Relaxed structures from a DFT study of Si on Ga's site in Ga2O3 (C2/m); at a 4-fold site of Ga

They can include metastable forms, forms that only their symmetry keeps from distorting, and reference structures, such as a clean host or a free molecule. Many lattices were held, and may come from another functional. Learned potentials proposed many of the starting structures, and made any amorphous part.

A supercell with the defect (31 Ga, 48 O and 1 Si atoms, charge +1), relaxed in r2SCAN:
80
Lattice="-7.5171 -1.5199 5.6388 -6.1283 7.5996 -0.0022 -4.7395 -7.5996 -5.6432" pbc="T T T"
O -8.849 -3.019 -5.303
Ga -6.932 -6.043 -4.594
Ga -6.953 -3.025 -4.584
O -5.027 -6.076 -4.296
O -11.152 -1.528 -4.296
Ga -4.032 -4.557 -3.975
Ga -10.161 -3.049 -3.966
Ga -10.169 -0.003 -3.972
O -7.258 -7.602 -3.497
O -7.329 -4.55 -3.433
O -7.324 -1.512 -3.421
O -9.727 -6.117 -2.211
O -9.692 -3.047 -2.191
O -3.571 -1.524 -2.212
O -9.687 -0.01 -2.199
O -9.678 3.042 -2.207
Ga -6.826 -4.559 -1.662
Ga -12.952 -3.069 -1.654
Ga -12.953 -0.01 -1.694
Ga -6.831 1.544 -1.671
Ga -6.84 -1.509 -1.644
O -11.964 -4.605 -1.369
O -5.839 -3.033 -1.362
O -11.964 -1.536 -1.394
O -5.842 0.016 -1.371
O -11.956 1.513 -1.402
O -5.847 3.082 -1.374
Ga -10.052 -4.578 -1.054
Ga -3.925 -3.039 -1.053
Ga -3.922 0.008 -1.086
Ga -10.047 1.52 -1.051
Ga -10.031 -7.622 -1.045
Ga -10.062 -1.526 -1.033
O -1.917 0.009 -0.553
O -8.171 -4.569 -0.359
O -14.28 -0.005 -0.372
O -8.162 1.523 -0.352
O -14.288 -3.045 -0.346
O -8.163 -1.522 -0.294
O -8.157 4.571 -0.349
O -10.235 -6.106 0.33
O -16.355 -1.52 0.338
O -4.051 -1.486 0.343
O -4.059 1.491 0.338
O -10.216 3.045 0.35
O -10.212 -3.03 0.375
O -10.207 -0.017 0.372
Ga -8.328 -3.051 1.043
Ga -8.326 0.008 1.047
Ga -14.458 1.517 1.029
Ga -8.324 3.025 1.045
Ga -14.458 -1.518 1.053
Ga -8.317 6.037 1.057
O -12.561 -4.566 1.377
O -6.425 -3.024 1.381
O -12.557 -1.518 1.369
O -6.426 -0.01 1.381
O -12.553 1.533 1.355
O -6.41 3.027 1.375
Ga -5.401 -1.516 1.647
Ga -11.571 0.009 1.648
Ga -5.412 1.505 1.643
Ga -11.571 -3.043 1.658
Ga -11.556 3.05 1.65
O -8.694 -4.552 2.197
O -14.828 0.01 2.194
O -8.695 1.505 2.21
O -8.694 4.535 2.213
O -8.649 -1.52 2.372
O -11.103 0.023 3.422
O -11.131 3.072 3.439
O -11.063 6.077 3.426
Si -8.214 -1.518 3.959
Ga -8.233 1.481 3.979
Ga -14.367 3.078 3.966
O -7.315 -0.158 4.221
O -13.448 4.717 4.217
Ga -11.453 1.534 4.585
Ga -11.425 4.58 4.6
O -9.559 1.519 5.286

A supercell with the defect (31 Ga, 48 O and 1 Si atoms, charge +1), relaxed in HSE06:
80
Lattice="-7.5171 -1.5199 5.6388 -6.1283 7.5996 -0.0022 -4.7395 -7.5996 -5.6432" pbc="T T T"
O -8.844 -3.019 -5.294
Ga -6.93 -6.041 -4.588
Ga -6.946 -3.023 -4.582
O -5.022 -6.075 -4.301
O -11.148 -1.531 -4.301
Ga -4.037 -4.556 -3.979
Ga -10.166 -3.05 -3.971
Ga -10.177 -0.003 -3.98
O -7.232 -7.602 -3.493
O -7.303 -4.548 -3.43
O -7.297 -1.511 -3.418
O -9.751 -6.12 -2.212
O -9.716 -3.05 -2.194
O -3.598 -1.522 -2.211
O -9.713 -0.01 -2.205
O -9.704 3.043 -2.21
Ga -6.82 -4.558 -1.658
Ga -12.943 -0.011 -1.691
Ga -6.825 1.547 -1.668
Ga -12.943 -3.072 -1.65
Ga -6.831 -1.508 -1.642
O -11.97 -4.611 -1.364
O -5.845 -3.032 -1.355
O -11.967 -1.537 -1.389
O -5.848 0.018 -1.366
O -11.961 1.514 -1.396
O -5.854 3.085 -1.369
Ga -10.056 -4.582 -1.057
Ga -3.929 -3.038 -1.053
Ga -3.925 0.009 -1.086
Ga -10.051 1.521 -1.056
Ga -10.027 -7.624 -1.046
Ga -10.063 -1.527 -1.038
O -1.921 0.01 -0.566
O -8.173 -4.571 -0.369
O -14.286 -3.046 -0.354
O -14.28 -0.007 -0.382
O -8.166 1.525 -0.363
O -8.162 4.573 -0.357
O -8.164 -1.522 -0.304
O -10.23 -6.108 0.34
O -16.35 -1.521 0.346
O -10.209 -3.031 0.382
O -4.05 -1.486 0.356
O -10.205 -0.017 0.378
O -4.057 1.49 0.352
O -10.215 3.046 0.36
Ga -8.325 -3.054 1.04
Ga -8.324 0.009 1.043
Ga -14.453 1.517 1.032
Ga -8.323 3.025 1.047
Ga -14.451 -1.517 1.057
Ga -8.317 6.033 1.064
O -12.552 -4.563 1.373
O -6.422 -3.024 1.375
O -12.548 -1.517 1.365
O -6.423 -0.011 1.375
O -12.546 1.533 1.351
O -6.406 3.026 1.37
Ga -5.41 -1.516 1.646
Ga -11.573 0.01 1.647
Ga -5.42 1.504 1.642
Ga -11.562 3.051 1.649
Ga -11.571 -3.041 1.657
O -8.672 -4.551 2.199
O -14.801 0.011 2.196
O -8.674 1.503 2.21
O -8.669 4.532 2.218
O -8.638 -1.52 2.37
O -11.128 0.026 3.423
O -11.153 3.074 3.439
O -11.086 6.077 3.424
Si -8.215 -1.519 3.957
Ga -8.233 1.478 3.98
Ga -14.366 3.08 3.969
O -7.321 -0.157 4.222
O -13.455 4.717 4.218
Ga -11.457 1.537 4.584
Ga -11.421 4.582 4.6
O -9.562 1.518 5.279

A supercell with the defect (31 Ga, 48 O and 1 Si atoms, charge +1), relaxed in PBEsol:
80
Lattice="-7.5171 -1.5199 5.6388 -6.1283 7.5996 -0.0022 -4.7395 -7.5996 -5.6432" pbc="T T T"
O -8.847 -3.02 -5.304
Ga -6.931 -6.045 -4.59
Ga -6.949 -3.025 -4.582
O -5.024 -6.076 -4.295
O -11.15 -1.528 -4.296
Ga -4.032 -4.557 -3.974
Ga -10.161 -3.048 -3.967
Ga -10.169 -0.002 -3.972
O -7.265 -7.602 -3.494
O -7.335 -4.55 -3.433
O -7.329 -1.513 -3.422
O -9.722 -6.116 -2.211
O -9.686 -3.047 -2.192
O -3.564 -1.522 -2.211
O -9.682 -0.009 -2.2
O -9.673 3.043 -2.207
Ga -6.825 -4.559 -1.663
Ga -12.95 -3.069 -1.656
Ga -12.95 -0.011 -1.694
Ga -6.832 1.545 -1.673
Ga -6.838 -1.509 -1.647
O -11.967 -4.607 -1.371
O -5.842 -3.032 -1.363
O -11.965 -1.536 -1.396
O -5.846 0.017 -1.373
O -11.958 1.514 -1.402
O -5.85 3.082 -1.375
Ga -10.054 -4.578 -1.057
Ga -3.927 -3.038 -1.054
Ga -3.927 0.008 -1.086
Ga -10.049 1.521 -1.054
Ga -10.029 -7.622 -1.047
Ga -10.062 -1.526 -1.038
O -1.923 0.009 -0.542
O -8.17 -4.57 -0.359
O -14.278 -0.006 -0.371
O -8.162 1.524 -0.352
O -14.285 -3.045 -0.345
O -8.162 -1.521 -0.296
O -8.158 4.572 -0.347
O -10.234 -6.106 0.33
O -16.354 -1.521 0.338
O -4.054 -1.487 0.344
O -4.061 1.492 0.339
O -10.217 3.045 0.349
O -10.212 -3.032 0.372
O -10.208 -0.017 0.37
Ga -8.326 -3.053 1.042
Ga -8.325 0.009 1.046
Ga -14.456 1.517 1.032
Ga -8.323 3.027 1.048
Ga -14.455 -1.518 1.056
Ga -8.317 6.038 1.061
O -12.557 -4.565 1.378
O -6.423 -3.024 1.381
O -12.552 -1.518 1.37
O -6.425 -0.009 1.381
O -12.55 1.533 1.356
O -6.408 3.029 1.375
Ga -5.405 -1.516 1.648
Ga -5.415 1.506 1.645
Ga -11.569 -3.043 1.659
Ga -11.57 0.009 1.651
Ga -11.557 3.05 1.652
O -8.7 -4.552 2.196
O -14.834 0.01 2.193
O -8.701 1.505 2.209
O -8.7 4.536 2.214
O -8.656 -1.52 2.363
O -11.096 0.023 3.424
O -11.123 3.07 3.439
O -11.059 6.078 3.426
Si -8.218 -1.519 3.959
Ga -8.236 1.481 3.977
Ga -14.37 3.076 3.965
O -7.313 -0.151 4.221
O -13.446 4.71 4.218
Ga -11.455 1.534 4.583
Ga -11.422 4.579 4.598
O -9.558 1.518 5.288

A supercell with the defect (31 Ga, 48 O and 1 Si atoms, charge +1), relaxed in RPBE:
80
Lattice="-7.5171 -1.5199 5.6388 -6.1283 7.5996 -0.0022 -4.7395 -7.5996 -5.6432" pbc="T T T"
O -8.861 -3.02 -5.319
Ga -6.938 -6.048 -4.587
Ga -6.962 -3.028 -4.575
O -5.031 -6.078 -4.282
O -11.157 -1.525 -4.282
Ga -4.026 -4.558 -3.97
Ga -10.154 -3.045 -3.962
Ga -10.16 -0.002 -3.966
O -7.315 -7.601 -3.49
O -7.387 -4.554 -3.428
O -7.38 -1.514 -3.416
O -9.669 -6.114 -2.218
O -9.636 -3.044 -2.197
O -3.516 -1.524 -2.221
O -9.63 -0.009 -2.203
O -9.624 3.042 -2.212
Ga -6.832 -4.56 -1.668
Ga -12.957 -3.07 -1.66
Ga -12.96 -0.011 -1.697
Ga -6.84 1.546 -1.676
Ga -6.849 -1.509 -1.65
O -11.958 -4.606 -1.384
O -5.836 -3.032 -1.376
O -11.958 -1.536 -1.41
O -5.841 0.016 -1.386
O -11.95 1.513 -1.417
O -5.842 3.082 -1.39
Ga -10.024 -7.621 -1.057
Ga -10.043 -4.576 -1.064
Ga -3.919 -3.038 -1.063
Ga -3.918 0.006 -1.099
Ga -10.04 1.52 -1.058
Ga -10.054 -1.525 -1.043
O -1.906 0.007 -0.528
O -14.27 -0.006 -0.359
O -8.16 -4.569 -0.347
O -14.276 -3.046 -0.334
O -8.153 -1.521 -0.281
O -8.151 1.524 -0.337
O -8.147 4.571 -0.336
O -10.247 -6.106 0.316
O -16.365 -1.521 0.326
O -4.063 -1.486 0.328
O -4.069 1.492 0.323
O -10.227 3.044 0.336
O -10.222 -3.031 0.362
O -10.217 -0.018 0.362
Ga -14.468 1.516 1.038
Ga -8.335 -3.052 1.053
Ga -14.467 -1.519 1.062
Ga -8.333 0.01 1.059
Ga -8.331 3.029 1.056
Ga -8.324 6.043 1.064
O -12.568 -4.568 1.392
O -6.429 -3.025 1.396
O -12.563 -1.519 1.384
O -6.43 -0.006 1.398
O -12.56 1.532 1.369
O -6.415 3.031 1.39
Ga -5.398 -1.515 1.649
Ga -5.404 1.509 1.645
Ga -11.568 -3.045 1.66
Ga -11.568 0.009 1.652
Ga -11.55 3.048 1.653
O -8.75 -4.553 2.202
O -14.885 0.01 2.199
O -8.751 1.508 2.217
O -8.749 4.539 2.218
O -8.69 -1.52 2.38
O -11.047 0.021 3.415
O -11.073 3.068 3.431
O -11.009 6.078 3.418
Si -8.218 -1.519 3.962
Ga -8.239 1.481 3.976
Ga -14.375 3.078 3.962
O -7.306 -0.157 4.212
O -13.438 4.715 4.208
Ga -11.445 1.532 4.574
Ga -11.416 4.579 4.588
O -9.548 1.519 5.299
